Relaxed crystal structures

Ba7Bi3O2 (I4/mmm), relaxed in r2SCAN+rVV10:
{"group": "I4/mmm", "cell": {"a": 5.355, "c": 29.121}, "sites": [["Ba", "2a", 0, 0, 0], ["Ba", "4e", 0, 0, 0.1997], ["Ba", "8g", 0, 0.5, 0.095], ["Bi", "2b", 0, 0, 0.5], ["Bi", "4e", 0, 0, 0.3209], ["O", "4e", 0, 0, 0.0936]]}

Ca7Bi3O2 (I4/mmm), relaxed in r2SCAN+rVV10:
{"group": "I4/mmm", "cell": {"a": 4.724, "c": 26.616}, "sites": [["Ca", "2a", 0, 0, 0], ["Ca", "4e", 0, 0, 0.199], ["Ca", "8g", 0, 0.5, 0.0936], ["Bi", "2b", 0, 0, 0.5], ["Bi", "4e", 0, 0, 0.3199], ["O", "4e", 0, 0, 0.0884]]}
